Relaxed point defects in Mg4Se3S (R3m)

Each is one defect in a periodic cell, named by the atoms that it adds and removes. Nearby atoms may have rearranged, and its site needn't be the most stable one. Unless it was free, the lattice is the bulk crystal's, which may come from another functional.

Sb in place of one Mg atom (Mg27S7SbSe21, atomic moments summing to 0.5 μB), relaxed in HSE06:
56
Lattice="-10.3502 -3.5854 0 -8.2802 7.1708 0 -2.07 -1.1951 -13.5403" pbc="T T T"
Sb -10.346 5.988 -12.916
S -10.091 -3.435 -12.762
S -16.579 0.049 -12.818
S -12.449 -0.039 -12.817
S -8.301 0.014 -12.8
S -4.396 0.127 -12.761
S -10.333 3.323 -12.766
S -14.431 3.583 -12.816
Mg -16.561 0.004 -10.369
Mg -12.422 0.005 -10.368
Mg -8.285 0.005 -10.354
Mg -14.494 3.586 -10.367
Mg -10.327 -3.566 -10.326
Mg -4.165 0.015 -10.324
Mg -10.346 3.572 -10.323
Se -12.421 -2.381 -9.482
Se -14.49 1.198 -9.49
Se -10.356 1.18 -9.451
Se -12.426 4.782 -9.483
Se -8.272 4.788 -9.477
Se -8.254 -2.375 -9.445
Se -6.232 1.218 -9.45
Mg -12.414 -2.392 -6.912
Mg -8.275 -2.39 -6.888
Mg -14.495 1.191 -6.924
Mg -10.35 1.181 -6.895
Mg -6.221 1.204 -6.894
Mg -12.425 4.783 -6.916
Mg -8.279 4.789 -6.908
Se -14.485 -1.196 -6.036
Se -10.349 -1.201 -6.013
Se -6.205 -1.187 -6.021
Se -16.553 2.386 -6.027
Se -12.424 2.391 -6.047
Se -8.289 2.401 -6.023
Se -10.356 5.975 -6.034
Mg -6.214 -1.199 -3.464
Mg -16.593 2.403 -3.458
Mg -12.424 2.383 -3.493
Mg -8.283 2.39 -3.466
Mg -4.136 2.38 -3.476
Mg -10.323 5.987 -3.461
Mg -10.355 -1.246 -3.446
Se -12.42 0 -2.592
Se -8.288 0 -2.59
Se -4.141 -0.009 -2.587
Se -14.488 3.578 -2.595
Se -10.358 3.581 -2.594
Se -6.201 3.583 -2.596
Se -10.353 -3.6 -2.536
Mg -4.236 -0.033 -0.037
Mg -12.471 0.063 -0.044
Mg -8.274 0.083 -0.042
Mg -10.377 3.513 -0.045
Mg -6.137 3.545 -0.049
Mg -14.396 3.596 -0.047

Sb in place of one Mg atom (Mg27S7SbSe21, charge -1), relaxed in HSE06:
56
Lattice="-10.3502 -3.5854 0 -8.2802 7.1708 0 -2.07 -1.1951 -13.5403" pbc="T T T"
Sb -2.064 -1.163 -12.776
S -16.577 0.045 -12.81
S -12.447 -0.038 -12.818
S -8.301 0.021 -12.802
S -10.338 3.307 -12.759
S -14.434 3.577 -12.818
S -10.048 -3.414 -12.718
S -4.438 0.144 -12.718
Mg -16.538 -0.061 -10.358
Mg -12.368 0.053 -10.369
Mg -14.569 3.59 -10.37
Mg -10.35 3.746 -10.373
Mg -10.455 -3.641 -10.343
Mg -4.045 -0.056 -10.34
Mg -8.283 0.012 -10.347
Se -8.34 -2.383 -9.463
Se -14.48 1.189 -9.514
Se -10.324 1.288 -9.487
Se -12.423 -2.307 -9.421
Se -6.177 1.153 -9.444
Se -12.504 4.743 -9.437
Se -8.208 4.748 -9.417
Mg -14.465 1.166 -6.957
Mg -12.404 -2.38 -6.877
Mg -8.29 -2.385 -6.918
Mg -10.333 1.226 -6.948
Mg -6.216 1.197 -6.901
Mg -12.476 4.762 -6.902
Mg -8.26 4.79 -6.874
Se -10.34 -1.144 -6.056
Se -16.502 2.382 -6.079
Se -10.389 5.953 -6.093
Se -14.49 -1.201 -6.008
Se -6.234 -1.186 -5.993
Se -12.418 2.372 -6.031
Se -8.274 2.4 -5.997
Mg -10.35 -1.254 -3.492
Mg -16.588 2.401 -3.514
Mg -12.424 2.368 -3.475
Mg -10.326 5.981 -3.521
Mg -6.234 -1.205 -3.436
Mg -8.278 2.395 -3.44
Mg -4.131 2.368 -3.447
Se -10.354 -3.614 -2.782
Se -12.409 -0.012 -2.58
Se -8.303 0.004 -2.575
Se -4.143 -0.029 -2.584
Se -14.488 3.564 -2.588
Se -10.366 3.583 -2.596
Se -6.189 3.589 -2.592
Mg -12.468 0.037 -0.021
Mg -4.223 -0.027 -0.021
Mg -8.27 0.062 -0.019
Mg -10.361 3.527 -0.036
Mg -14.417 3.598 -0.03
Mg -6.156 3.56 -0.035

Sb in place of one Mg atom (Mg27S7SbSe21, charge -2, atomic moments summing to 0.5 μB), relaxed in HSE06:
56
Lattice="-10.3502 -3.5854 0 -8.2802 7.1708 0 -2.07 -1.1951 -13.5403" pbc="T T T"
Mg -14.4 -1.268 -13.537
Mg -10.552 -1.235 -13.53
Mg -8.239 2.33 -13.519
Sb -12.431 -3.736 -12.942
S -16.507 -0.027 -12.831
S -8.443 -0.023 -12.817
S -12.496 0.123 -12.759
S -10.239 3.429 -12.848
S -14.376 3.542 -12.823
S -9.747 -3.388 -12.712
S -4.759 0.152 -12.71
Mg -10.327 3.656 -10.502
Mg -10.447 -3.587 -10.421
Mg -16.559 -0.019 -10.398
Mg -8.282 0.016 -10.39
Mg -4.049 -0.007 -10.417
Mg -14.535 3.631 -10.39
Mg -12.403 0.09 -10.34
Se -14.518 1.236 -9.468
Se -12.42 4.776 -9.495
Se -8.264 4.791 -9.471
Se -8.319 -2.366 -9.431
Se -12.422 -2.278 -9.373
Se -6.188 1.194 -9.435
Se -10.321 1.267 -9.447
Mg -12.431 4.764 -6.953
Mg -8.295 -2.397 -6.896
Mg -14.497 1.173 -6.919
Mg -10.334 1.171 -6.912
Mg -6.219 1.185 -6.903
Mg -8.283 4.779 -6.924
Mg -12.398 -2.372 -6.842
Se -14.499 -1.207 -5.987
Se -6.208 -1.214 -6.013
Se -16.55 2.37 -6.027
Se -12.417 2.372 -6.046
Se -8.28 2.392 -6.001
Se -10.373 5.956 -6.045
Se -10.33 -1.187 -5.947
Mg -12.408 2.311 -3.481
Mg -10.311 5.919 -3.458
Mg -6.239 -1.27 -3.445
Mg -16.612 2.326 -3.441
Mg -8.271 2.343 -3.429
Mg -4.127 2.305 -3.416
Mg -10.345 -1.356 -3.344
Se -12.41 -0.06 -2.581
Se -4.157 -0.101 -2.59
Se -8.292 -0.048 -2.575
Se -18.637 3.454 -2.566
Se -14.478 3.495 -2.612
Se -10.362 3.52 -2.592
Se -6.179 3.513 -2.574
Mg -4.41 -0.109 -0.015
Mg -14.304 3.483 -0.037
Mg -10.21 3.636 -0.001

Sb in place of one Mg atom (Mg27S7SbSe21, charge -3), relaxed in HSE06:
56
Lattice="-10.3502 -3.5854 0 -8.2802 7.1708 0 -2.07 -1.1951 -13.5403" pbc="T T T"
Mg -5.956 -1.404 -13.457
Mg -10.309 -1.065 -13.495
Mg -16.74 2.463 -13.538
Mg -12.384 2.697 -13.452
S -10.27 -3.358 -12.858
Sb -11.25 5.458 -12.911
S -8.132 -0.138 -12.831
S -16.56 0.104 -12.836
S -12.403 0.145 -12.831
S -10.079 2.944 -12.752
S -4.64 0.483 -12.668
S -14.657 3.434 -12.749
Mg -10.453 -3.612 -10.527
Mg -4.058 -0.261 -10.467
Mg -10.545 3.825 -10.548
Mg -16.617 -0.101 -10.404
Mg -12.41 0.004 -10.41
Mg -8.322 0.032 -10.41
Mg -14.607 3.559 -10.339
Se -12.473 -2.403 -9.495
Se -8.392 -2.376 -9.464
Se -14.534 1.123 -9.497
Se -10.392 1.294 -9.499
Se -8.324 4.767 -9.526
Se -6.204 1.116 -9.434
Se -12.614 4.681 -9.201
Mg -12.389 -2.42 -6.959
Mg -14.437 1.153 -6.961
Mg -10.332 1.232 -6.979
Mg -8.29 4.804 -6.985
Mg -8.28 -2.38 -6.934
Mg -6.226 1.201 -6.913
Mg -12.474 4.777 -6.716
Se -10.347 -1.147 -6.076
Se -16.506 2.362 -6.132
Se -14.455 -1.23 -6.03
Se -12.402 2.345 -5.959
Se -8.278 2.438 -6.009
Se -10.339 5.973 -5.992
Se -6.269 -1.154 -5.909
Mg -16.476 2.418 -3.555
Mg -10.24 -1.194 -3.494
Mg -4.018 2.356 -3.456
Mg -12.33 2.417 -3.402
Mg -8.217 2.484 -3.425
Mg -10.179 6.056 -3.373
Mg -6.181 -1.144 -3.344
Se -10.162 -3.533 -2.747
Se -12.319 0.019 -2.591
Se -8.244 0.109 -2.563
Se -14.423 3.599 -2.593
Se -6.063 3.601 -2.644
Se -4.051 -0.011 -2.542
Se -10.29 3.647 -2.539
Mg -5.928 3.381 -0.053
Mg -12.373 0.223 -0.008

Rh in place of one Mg atom (Mg27RhS7Se21, charge +1, atomic moments summing to 1.6 μB), loosely relaxed in r2SCAN+rVV10:
56
Lattice="-10.3502 -3.5854 0 -8.2802 7.1708 0 -2.07 -1.1951 -13.5403" pbc="T T T"
Mg -14.48 -1.182 -13.525
Mg -6.218 -1.182 -13.535
Mg -16.544 2.414 -13.479
Mg -12.401 2.405 -13.476
Mg -8.275 2.419 -13.487
S -10.352 -3.574 -12.818
S -16.537 0.02 -12.789
S -12.404 0.005 -12.803
S -8.283 0.019 -12.807
S -4.142 0.006 -12.82
S -14.464 3.616 -12.756
S -10.352 3.625 -12.754
Mg -10.347 -3.56 -10.386
Mg -16.516 0.047 -10.356
Mg -12.403 0.035 -10.365
Mg -8.296 0.053 -10.369
Mg -4.14 0.109 -10.397
Mg -14.507 3.636 -10.314
Mg -10.317 3.646 -10.316
Se -12.405 -2.36 -9.482
Se -8.302 -2.337 -9.475
Se -6.214 1.239 -9.476
Se -8.237 4.818 -9.462
Se -14.45 1.248 -9.427
Se -10.36 1.258 -9.443
Se -12.415 4.904 -9.365
Mg -12.465 -2.444 -6.942
Mg -8.398 -2.441 -6.938
Mg -14.519 1.225 -6.876
Mg -10.346 1.202 -6.899
Mg -6.15 1.156 -6.936
Mg -8.199 4.642 -6.928
Rh -12.427 4.734 -6.891
Se -6.2 -1.338 -6.086
Se -10.359 5.813 -6.082
Se -14.472 -1.194 -5.994
Se -10.431 -1.206 -6.011
Se -8.235 2.278 -5.982
Se -16.6 2.376 -5.973
Se -12.421 2.496 -5.901
Mg -6.203 -1.261 -3.436
Mg -10.372 -1.222 -3.439
Mg -8.266 2.348 -3.408
Mg -16.587 2.36 -3.4
Mg -4.161 2.376 -3.416
Mg -10.383 5.908 -3.431
Mg -12.425 2.394 -3.286
Se -10.395 -3.614 -2.582
Se -8.275 -0.054 -2.589
Se -12.43 -0.022 -2.553
Se -4.153 -0.032 -2.58
Se -14.521 3.561 -2.506
Se -10.321 3.556 -2.505
Se -6.22 3.567 -2.516
Mg -10.352 -3.573 -0.004
Mg -8.268 0.005 -0.007

Rh in place of one Mg atom (Mg27RhS7Se21, charge +3), loosely relaxed in r2SCAN+rVV10:
56
Lattice="-10.3502 -3.5854 0 -8.2802 7.1708 0 -2.07 -1.1951 -13.5403" pbc="T T T"
Mg -12.418 -4.773 -13.511
Mg -14.494 -1.212 -13.505
Mg -10.341 -1.207 -13.537
Mg -6.229 -1.181 -13.465
Mg -16.545 2.376 -13.485
Mg -12.411 2.365 -13.473
Mg -8.294 2.406 -13.478
S -10.335 -3.593 -12.818
S -16.554 -0.007 -12.79
S -12.416 -0.028 -12.816
S -8.298 0.011 -12.799
S -4.141 -0.029 -12.757
S -14.461 3.595 -12.755
S -10.382 3.614 -12.742
Mg -10.322 -3.586 -10.396
Mg -16.552 -0.01 -10.375
Mg -12.419 -0.039 -10.398
Mg -8.301 0.011 -10.384
Mg -4.145 0.116 -10.354
Mg -14.601 3.501 -10.348
Mg -10.231 3.532 -10.34
Se -12.392 -2.423 -9.461
Se -8.273 -2.362 -9.451
Se -10.382 1.181 -9.464
Se -14.47 1.157 -9.441
Se -6.23 1.189 -9.442
Se -8.253 4.799 -9.44
Se -12.427 4.766 -9.21
Mg -12.441 -2.281 -6.959
Mg -10.248 1.16 -6.96
Mg -8.349 -2.427 -6.938
Mg -14.627 1.24 -6.93
Mg -6.106 1.339 -6.937
Mg -8.237 4.665 -6.928
Rh -12.438 4.753 -6.857
Se -10.366 -1.189 -5.983
Se -6.028 -1.241 -6.031
Se -8.239 2.318 -5.963
Se -16.65 2.416 -5.957
Se -12.416 2.535 -6.034
Se -10.533 5.876 -6.04
Se -14.428 -1.105 -5.939
Mg -10.361 -1.197 -3.404
Mg -16.596 2.378 -3.377
Mg -8.241 2.373 -3.38
Mg -4.158 2.443 -3.352
Mg -6.158 -1.216 -3.257
Mg -12.408 2.414 -3.258
Mg -10.401 5.951 -3.257
Se -10.385 -3.582 -2.565
Se -8.266 -0.03 -2.593
Se -12.408 0.011 -2.547
Se -4.138 0.048 -2.508
Se -14.507 3.565 -2.535
Se -10.314 3.565 -2.521
Se -6.227 3.605 -2.499

Rh in place of one Mg atom (Mg27RhS7Se21, charge -1, atomic moments summing to 1.7 μB), relaxed in r2SCAN+rVV10:
56
Lattice="-10.3502 -3.5854 0 -8.2802 7.1708 0 -2.07 -1.1951 -13.5403" pbc="T T T"
Mg -14.483 -1.18 -13.486
Mg -10.347 -1.194 -13.482
Mg -6.199 -1.163 -13.525
Mg -2.071 -1.191 -13.485
Mg -16.555 2.402 -13.49
Mg -12.397 2.395 -13.512
Mg -8.269 2.394 -13.472
S -14.468 3.613 -13.103
S -10.351 -3.58 -12.767
S -16.553 0.009 -12.763
S -12.414 0.009 -12.77
S -8.274 0.003 -12.773
S -4.132 0.018 -12.777
S -10.335 3.59 -12.772
Rh -14.508 3.551 -10.728
Mg -10.303 -3.561 -10.304
Mg -8.245 -0.075 -10.312
Mg -4.15 -0.07 -10.316
Mg -12.48 0.037 -10.307
Mg -16.535 0.052 -10.301
Mg -10.42 3.574 -10.312
Se -12.429 -2.392 -9.457
Se -10.334 1.156 -9.452
Se -6.197 1.212 -9.455
Se -12.521 4.714 -9.47
Se -8.191 -2.454 -9.444
Se -14.501 1.29 -9.433
Se -8.32 4.779 -9.448
Mg -12.424 -2.397 -6.901
Mg -8.258 -2.412 -6.91
Mg -14.496 1.226 -6.903
Mg -10.357 1.182 -6.894
Mg -6.198 1.182 -6.898
Mg -12.451 4.755 -6.932
Mg -8.292 4.778 -6.892
Se -14.486 -1.178 -6.013
Se -10.342 -1.213 -6.002
Se -6.209 -1.195 -5.969
Se -16.58 2.38 -5.965
Se -12.411 2.383 -5.966
Se -8.274 2.378 -6.006
Se -10.375 5.966 -6.009
Mg -4.133 2.419 -3.453
Mg -10.349 -1.2 -3.434
Mg -6.202 -1.203 -3.406
Mg -16.583 2.382 -3.41
Mg -12.413 2.402 -3.403
Mg -8.258 2.371 -3.443
Mg -10.365 5.969 -3.437
Se -4.136 0.04 -2.574
Se -10.311 3.574 -2.564
Se -10.369 -3.583 -2.523
Se -12.41 0.005 -2.525
Se -8.28 -0.009 -2.521
Se -14.512 3.57 -2.544
Se -6.205 3.579 -2.515

Rh in place of one Mg atom (Mg27RhS7Se21, charge -3), loosely relaxed in r2SCAN+rVV10:
56
Lattice="-10.3502 -3.5854 0 -8.2802 7.1708 0 -2.07 -1.1951 -13.5403" pbc="T T T"
Mg -14.535 -1.155 -13.463
Mg -10.366 -1.213 -13.513
Mg -2.234 -1.179 -13.517
Mg -12.258 2.297 -13.529
Mg -8.243 2.502 -13.508
Mg -6.368 -1.322 -13.105
S -14.224 3.488 -13.055
Mg -16.475 2.647 -13.045
S -10.537 -3.578 -12.883
S -8.407 0.148 -12.91
S -12.414 -0.055 -12.787
S -16.558 0.074 -12.755
S -4.232 0.053 -12.772
S -10.306 3.629 -12.792
Rh -15.255 4.113 -11.05
Mg -10.055 -3.591 -10.47
Mg -8.045 -0.396 -10.538
Mg -4.112 -0.091 -10.316
Mg -16.508 0.012 -10.298
Mg -12.457 0.011 -10.299
Mg -10.436 3.56 -10.311
Se -12.338 -2.451 -9.516
Se -10.243 1.104 -9.544
Se -6.199 1.16 -9.484
Se -14.497 1.309 -9.527
Se -12.577 4.689 -9.546
Se -8.3 4.763 -9.466
Se -8.361 -2.401 -9.104
Mg -12.374 -2.427 -6.975
Mg -14.465 1.194 -7.017
Mg -10.326 1.159 -7.002
Mg -12.419 4.741 -7.036
Mg -6.172 1.146 -6.944
Mg -8.248 4.805 -6.922
Mg -8.21 -2.409 -6.661
Se -8.248 2.371 -6.063
Se -14.448 -1.212 -6.03
Se -12.388 2.366 -6.006
Se -10.354 5.949 -6.009
Se -10.358 -1.193 -5.947
Se -6.108 -1.191 -5.883
Se -16.517 2.326 -5.899
Mg -8.239 2.373 -3.501
Mg -10.383 -1.179 -3.395
Mg -4.13 2.349 -3.441
Mg -12.46 2.431 -3.41
Mg -10.417 5.966 -3.416
Mg -6.133 -1.211 -3.309
Mg -16.518 2.42 -3.343
Se -10.392 -3.592 -2.567
Se -8.276 -0.003 -2.573
Se -10.295 3.544 -2.603
Se -6.194 3.586 -2.562
Se -12.444 0.027 -2.522
Se -4.118 0.033 -2.405
Se -14.487 3.597 -2.385

Rh in place of one Mg atom (Mg27RhS7Se21, charge -2, atomic moments summing to 0.9 μB), loosely relaxed in r2SCAN+rVV10:
56
Lattice="-10.3502 -3.5854 0 -8.2802 7.1708 0 -2.07 -1.1951 -13.5403" pbc="T T T"
Mg -12.397 -4.749 -13.485
Mg -14.47 -1.156 -13.482
Mg -10.322 -1.21 -13.488
Mg -8.253 2.441 -13.5
Mg -16.443 2.419 -13.404
Mg -6.21 -1.251 -13.132
S -14.308 3.496 -13.049
S -8.333 0.085 -12.86
S -10.299 -3.589 -12.756
S -16.542 0.008 -12.756
S -12.375 -0.03 -12.786
S -4.077 0.064 -12.794
S -10.31 3.617 -12.801
Rh -14.82 4.313 -10.92
Mg -8.079 -0.244 -10.444
Mg -4.217 -0.107 -10.355
Mg -10.343 -3.58 -10.285
Mg -16.527 0.048 -10.285
Mg -12.489 0.03 -10.304
Mg -10.464 3.526 -10.336
Se -12.595 4.687 -9.552
Se -12.481 -2.416 -9.46
Se -10.273 1.097 -9.527
Se -14.514 1.33 -9.532
Se -6.207 1.219 -9.447
Se -8.36 4.746 -9.448
Se -8.36 -2.419 -9.253
Mg -14.511 1.182 -7.021
Mg -10.358 1.152 -6.979
Mg -12.482 4.738 -7.011
Mg -12.449 -2.426 -6.911
Mg -6.198 1.161 -6.904
Mg -8.307 4.772 -6.891
Mg -8.277 -2.4 -6.765
Se -14.496 -1.194 -5.987
Se -10.394 -1.209 -5.962
Se -16.57 2.342 -5.957
Se -12.427 2.356 -6.038
Se -8.287 2.353 -6.034
Se -10.406 5.94 -5.997
Se -6.182 -1.201 -5.913
Mg -12.418 2.397 -3.466
Mg -8.237 2.353 -3.475
Mg -10.361 -1.19 -3.406
Mg -16.544 2.386 -3.406
Mg -4.124 2.36 -3.408
Mg -10.389 5.98 -3.399
Mg -6.127 -1.19 -3.336
Se -10.297 3.547 -2.615
Se -10.349 -3.588 -2.533
Se -12.418 0.024 -2.525
Se -8.265 -0.023 -2.536
Se -14.476 3.569 -2.505
Se -6.199 3.581 -2.543
Se -4.105 0.032 -2.4
Mg -10.224 3.521 -0.027

Rh in place of one Mg atom (Mg27RhS7Se21, atomic moments summing to 2.4 μB), loosely relaxed in r2SCAN+rVV10:
56
Lattice="-10.3502 -3.5854 0 -8.2802 7.1708 0 -2.07 -1.1951 -13.5403" pbc="T T T"
Mg -14.49 -1.192 -13.52
Mg -10.347 -1.192 -13.53
Mg -6.209 -1.187 -13.511
Mg -2.073 -1.19 -13.521
Mg -16.554 2.397 -13.515
Mg -12.419 2.396 -13.513
Mg -8.285 2.4 -13.51
S -10.348 -3.58 -12.8
S -16.558 0.006 -12.795
S -12.417 0.002 -12.801
S -8.282 0.007 -12.795
S -4.138 0.003 -12.784
S -14.483 3.596 -12.782
S -10.356 3.597 -12.78
Mg -10.349 -3.579 -10.356
Mg -16.56 0.008 -10.353
Mg -12.42 0.006 -10.357
Mg -8.279 0.007 -10.352
Mg -4.138 0.01 -10.335
Mg -14.493 3.591 -10.333
Mg -10.348 3.593 -10.332
Se -12.413 -2.381 -9.461
Se -8.283 -2.38 -9.459
Se -14.488 1.198 -9.46
Se -10.35 1.198 -9.462
Se -6.21 1.206 -9.46
Se -8.275 4.791 -9.457
Se -12.42 4.788 -9.428
Mg -12.428 -2.395 -6.9
Mg -8.28 -2.4 -6.896
Mg -14.509 1.208 -6.898
Mg -10.347 1.187 -6.901
Mg -6.185 1.196 -6.898
Rh -12.425 4.764 -6.881
Mg -8.295 4.753 -6.895
Se -14.478 -1.18 -5.995
Se -10.354 -1.204 -6.004
Se -6.197 -1.202 -6.004
Se -16.585 2.385 -5.996
Se -12.422 2.387 -6.003
Se -8.271 2.364 -6
Se -10.369 5.962 -6.005
Mg -10.355 -1.208 -3.44
Mg -6.198 -1.211 -3.429
Mg -16.569 2.38 -3.43
Mg -12.42 2.389 -3.428
Mg -8.278 2.374 -3.434
Mg -4.143 2.388 -3.429
Mg -10.366 5.959 -3.429
Se -8.278 -0.018 -2.557
Se -10.361 -3.595 -2.549
Se -12.417 -0.005 -2.548
Se -4.14 0 -2.536
Se -14.494 3.574 -2.541
Se -10.344 3.573 -2.539
Se -6.215 3.579 -2.537

Rh in place of one Mg atom (Mg27RhS7Se21, charge +2, atomic moments summing to 0.8 μB), loosely relaxed in r2SCAN+rVV10:
56
Lattice="-10.3502 -3.5854 0 -8.2802 7.1708 0 -2.07 -1.1951 -13.5403" pbc="T T T"
Mg -14.472 -1.182 -13.527
Mg -10.337 -1.185 -13.535
Mg -6.21 -1.173 -13.491
Mg -16.54 2.395 -13.457
Mg -12.397 2.405 -13.51
Mg -8.263 2.407 -13.498
S -10.339 -3.572 -12.819
S -16.531 0.002 -12.782
S -12.404 0.017 -12.82
S -8.28 0.017 -12.794
S -4.124 0.005 -12.813
S -14.45 3.612 -12.76
S -10.345 3.624 -12.801
Mg -10.295 -3.547 -10.39
Mg -16.499 0.019 -10.355
Mg -12.389 0.048 -10.391
Mg -8.274 0.048 -10.364
Mg -4.093 0.144 -10.407
Mg -10.224 3.602 -10.391
Mg -14.498 3.597 -10.332
Se -12.36 -2.347 -9.499
Se -6.18 1.207 -9.451
Se -10.346 1.255 -9.455
Se -8.215 4.823 -9.475
Se -8.24 -2.335 -9.447
Se -14.44 1.232 -9.426
Se -12.331 4.874 -9.365
Mg -12.461 -2.347 -6.982
Mg -8.28 4.623 -6.959
Rh -12.475 4.696 -6.959
Mg -8.352 -2.446 -6.923
Mg -14.631 1.213 -6.898
Mg -10.354 1.193 -6.924
Mg -6.127 1.197 -6.922
Se -10.547 5.842 -6.125
Se -6.067 -1.337 -5.977
Se -14.461 -1.166 -5.966
Se -10.396 -1.2 -6.012
Se -8.256 2.271 -5.987
Se -16.695 2.375 -5.968
Se -12.494 2.515 -5.937
Mg -10.38 -1.221 -3.436
Mg -16.622 2.348 -3.39
Mg -8.271 2.345 -3.409
Mg -4.168 2.39 -3.385
Mg -10.44 5.917 -3.393
Mg -6.199 -1.261 -3.287
Mg -12.455 2.395 -3.267
Se -10.428 -3.617 -2.61
Se -8.293 -0.05 -2.582
Se -12.43 -0.016 -2.56
Se -4.161 -0.003 -2.529
Se -14.551 3.535 -2.489
Se -10.341 3.553 -2.55
Se -6.236 3.562 -2.52
Mg -10.34 -3.566 -0.02

Rh in place of one Mg atom (Mg27RhS7Se21, charge +3), relaxed in HSE06:
56
Lattice="-10.3502 -3.5854 0 -8.2802 7.1708 0 -2.07 -1.1951 -13.5403" pbc="T T T"
Mg -12.417 -4.774 -13.507
Mg -14.494 -1.211 -13.505
Mg -10.342 -1.207 -13.534
Mg -6.227 -1.181 -13.461
Mg -16.547 2.377 -13.482
Mg -12.411 2.366 -13.468
Mg -8.293 2.405 -13.477
S -10.336 -3.592 -12.82
S -16.554 -0.007 -12.792
S -12.417 -0.027 -12.818
S -8.297 0.01 -12.802
S -4.14 -0.028 -12.753
S -14.462 3.596 -12.752
S -10.381 3.612 -12.74
Mg -10.325 -3.584 -10.402
Mg -16.553 -0.009 -10.378
Mg -12.418 -0.036 -10.403
Mg -8.302 0.009 -10.391
Mg -4.144 0.131 -10.355
Mg -14.612 3.496 -10.35
Mg -10.22 3.525 -10.343
Se -12.389 -2.417 -9.463
Se -8.278 -2.361 -9.456
Se -10.379 1.178 -9.465
Se -14.469 1.156 -9.446
Se -6.235 1.191 -9.447
Se -8.252 4.803 -9.443
Se -12.424 4.77 -9.184
Mg -12.444 -2.267 -6.964
Mg -10.235 1.159 -6.965
Mg -8.362 -2.44 -6.948
Mg -14.639 1.241 -6.939
Mg -6.1 1.346 -6.946
Mg -8.233 4.654 -6.935
Rh -12.437 4.753 -6.861
Se -12.417 2.56 -6.05
Se -10.557 5.864 -6.054
Se -6.006 -1.257 -6.047
Se -10.366 -1.185 -5.982
Se -8.233 2.314 -5.958
Se -16.656 2.412 -5.954
Se -14.427 -1.099 -5.936
Mg -10.357 -1.198 -3.4
Mg -16.599 2.375 -3.372
Mg -8.239 2.369 -3.374
Mg -4.156 2.445 -3.348
Mg -6.157 -1.219 -3.242
Mg -12.41 2.418 -3.242
Mg -10.402 5.949 -3.239
Se -10.385 -3.584 -2.561
Se -8.264 -0.032 -2.588
Se -12.405 0.012 -2.548
Se -4.138 0.05 -2.505
Se -14.512 3.563 -2.53
Se -10.31 3.562 -2.516
Se -6.225 3.602 -2.497

Rh in place of one Mg atom (Mg27RhS7Se21, charge +2, atomic moments summing to 0.8 μB), relaxed in HSE06:
56
Lattice="-10.3502 -3.5854 0 -8.2802 7.1708 0 -2.07 -1.1951 -13.5403" pbc="T T T"
Mg -14.475 -1.184 -13.525
Mg -10.337 -1.187 -13.535
Mg -6.211 -1.175 -13.487
Mg -16.543 2.394 -13.46
Mg -12.4 2.401 -13.501
Mg -8.266 2.405 -13.5
S -10.34 -3.574 -12.819
S -16.535 0.002 -12.782
S -12.405 0.012 -12.819
S -8.281 0.017 -12.793
S -4.124 0.004 -12.809
S -14.454 3.61 -12.756
S -10.346 3.62 -12.793
Mg -10.301 -3.552 -10.393
Mg -16.507 0.017 -10.358
Mg -12.392 0.038 -10.393
Mg -8.276 0.041 -10.366
Mg -4.099 0.141 -10.404
Mg -10.23 3.594 -10.385
Mg -14.5 3.593 -10.333
Se -12.364 -2.353 -9.493
Se -8.245 -2.341 -9.45
Se -10.348 1.243 -9.457
Se -6.186 1.207 -9.452
Se -8.222 4.821 -9.471
Se -14.444 1.226 -9.431
Se -12.332 4.875 -9.363
Mg -12.467 -2.347 -6.978
Mg -8.287 4.63 -6.957
Rh -12.475 4.694 -6.978
Mg -8.344 -2.446 -6.928
Mg -14.625 1.225 -6.905
Mg -10.346 1.196 -6.928
Mg -6.121 1.202 -6.926
Se -10.583 5.827 -6.125
Se -6.03 -1.35 -5.985
Se -14.46 -1.153 -5.97
Se -10.394 -1.2 -6.016
Se -8.251 2.275 -5.99
Se -16.692 2.377 -5.974
Se -12.487 2.552 -5.941
Mg -10.376 -1.219 -3.434
Mg -8.268 2.347 -3.407
Mg -16.62 2.351 -3.393
Mg -4.165 2.397 -3.387
Mg -10.438 5.918 -3.377
Mg -6.191 -1.258 -3.284
Mg -12.45 2.401 -3.263
Se -10.425 -3.614 -2.605
Se -12.426 -0.012 -2.561
Se -8.288 -0.049 -2.584
Se -4.157 0.006 -2.527
Se -14.549 3.538 -2.494
Se -10.336 3.553 -2.541
Se -6.234 3.566 -2.523
Mg -10.34 -3.569 -0.013

Rh in place of one Mg atom (Mg27RhS7Se21, charge +1, atomic moments summing to 1.6 μB), loosely relaxed in HSE06:
56
Lattice="-10.3502 -3.5854 0 -8.2802 7.1708 0 -2.07 -1.1951 -13.5403" pbc="T T T"
Mg -14.481 -1.184 -13.523
Mg -6.218 -1.185 -13.533
Mg -16.546 2.413 -13.484
Mg -12.404 2.408 -13.479
Mg -8.277 2.418 -13.491
S -10.353 -3.575 -12.816
S -16.539 0.02 -12.787
S -12.409 0.01 -12.797
S -8.283 0.018 -12.804
S -4.144 0.006 -12.812
S -14.468 3.614 -12.748
S -10.352 3.621 -12.745
Mg -10.351 -3.559 -10.384
Mg -16.52 0.044 -10.354
Mg -12.406 0.034 -10.359
Mg -8.298 0.049 -10.367
Mg -4.142 0.095 -10.387
Mg -14.497 3.64 -10.306
Mg -10.329 3.648 -10.308
Se -12.411 -2.362 -9.476
Se -8.3 -2.342 -9.473
Se -6.214 1.233 -9.471
Se -8.242 4.817 -9.46
Se -14.455 1.249 -9.426
Se -10.362 1.257 -9.439
Se -12.416 4.902 -9.332
Mg -12.468 -2.454 -6.939
Mg -8.381 -2.44 -6.937
Mg -6.148 1.141 -6.932
Mg -14.507 1.232 -6.876
Mg -10.351 1.213 -6.895
Rh -12.424 4.741 -6.896
Mg -8.215 4.653 -6.925
Se -6.165 -1.364 -6.096
Se -10.394 5.794 -6.091
Se -14.472 -1.191 -6.003
Se -10.429 -1.205 -6.02
Se -8.232 2.284 -5.989
Se -16.594 2.372 -5.98
Se -12.42 2.547 -5.918
Mg -6.198 -1.259 -3.445
Mg -10.368 -1.221 -3.441
Mg -8.263 2.349 -3.411
Mg -16.585 2.361 -3.405
Mg -4.157 2.374 -3.422
Mg -10.382 5.91 -3.44
Mg -12.423 2.4 -3.3
Se -10.393 -3.614 -2.582
Se -8.269 -0.054 -2.587
Se -12.428 -0.017 -2.556
Se -4.15 -0.032 -2.581
Se -14.518 3.564 -2.514
Se -10.321 3.559 -2.513
Se -6.215 3.567 -2.523
Mg -10.354 -3.576 0
Mg -8.273 0.007 -0.003
